Relaxed structures: I41/amd Sn(100) on Fm-3m ThGe(100)

2 cells of Sn(100) on 2 of ThGe(100), with [001] along [001]; the film is strained by +4.1% and −4.7% in the plane and +0.6% along its normal. The learned potential PET-MAD placed the film on the substrate, for up to three pairs of terminations. DFT then relaxed up to 6 Å on each side of the interface, with the rest of the substrate held and the rest of the film rigid, and the same atoms of each slab alone.

The interface (Ge8Sn16Th8), relaxed in r2SCAN+rVV10:
32
Lattice="4.2951 4.2951 0 -4.2951 4.2951 0 0 0 33.6" pbc="T T F"
Ge -4.288 4.295 6.611
Ge 0.007 4.295 6.611
Th -2.142 2.148 6.779
Th -2.142 6.444 6.779
Th 0.002 0.004 9.729
Ge -2.15 2.153 9.711
Ge 2.146 2.153 9.711
Th 0.002 4.299 9.729
Th -2.145 2.148 12.733
Ge -4.292 4.295 12.729
Ge 0.003 4.296 12.729
Th -2.145 6.444 12.733
Ge -2.147 6.438 15.704
Ge 2.153 6.435 15.703
Th 0.004 4.29 15.752
Th 0.005 8.583 15.751
Sn 0.328 2.16 18.378
Sn -2.154 3.977 18.379
Sn 2.181 4.601 18.382
Sn -0.297 6.415 18.383
Sn 0.971 3.11 21.277
Sn -3.066 3.355 21.278
Sn 3.138 5.239 21.277
Sn -0.913 5.496 21.279
Sn 0.128 2.25 24.209
Sn -2.228 4.186 24.211
Sn 2.276 4.397 24.209
Sn -0.08 6.333 24.211
Sn 1.066 3.192 27
Sn -3.162 3.251 27.006
Sn 3.213 5.34 27
Sn -1.014 5.399 27.006

The strained slab of I41/amd Sn(100) alone (Sn16), relaxed in r2SCAN+rVV10:
16
Lattice="4.2951 4.2951 0 -4.2951 4.2951 0 0 0 21.6" pbc="T T F"
Sn 0.045 2.152 6.568
Sn -2.116 4.286 6.569
Sn 2.191 4.301 6.568
Sn 0.03 6.436 6.57
Sn 1.075 3.188 9.316
Sn -3.148 3.253 9.318
Sn 3.227 5.331 9.316
Sn -1.005 5.405 9.318
Sn 0.129 2.245 12.299
Sn -2.227 4.181 12.301
Sn 2.276 4.393 12.299
Sn -0.079 6.329 12.301
Sn -3.161 3.246 15.096
Sn 1.067 3.187 15.091
Sn 3.214 5.335 15.091
Sn -1.013 5.394 15.096
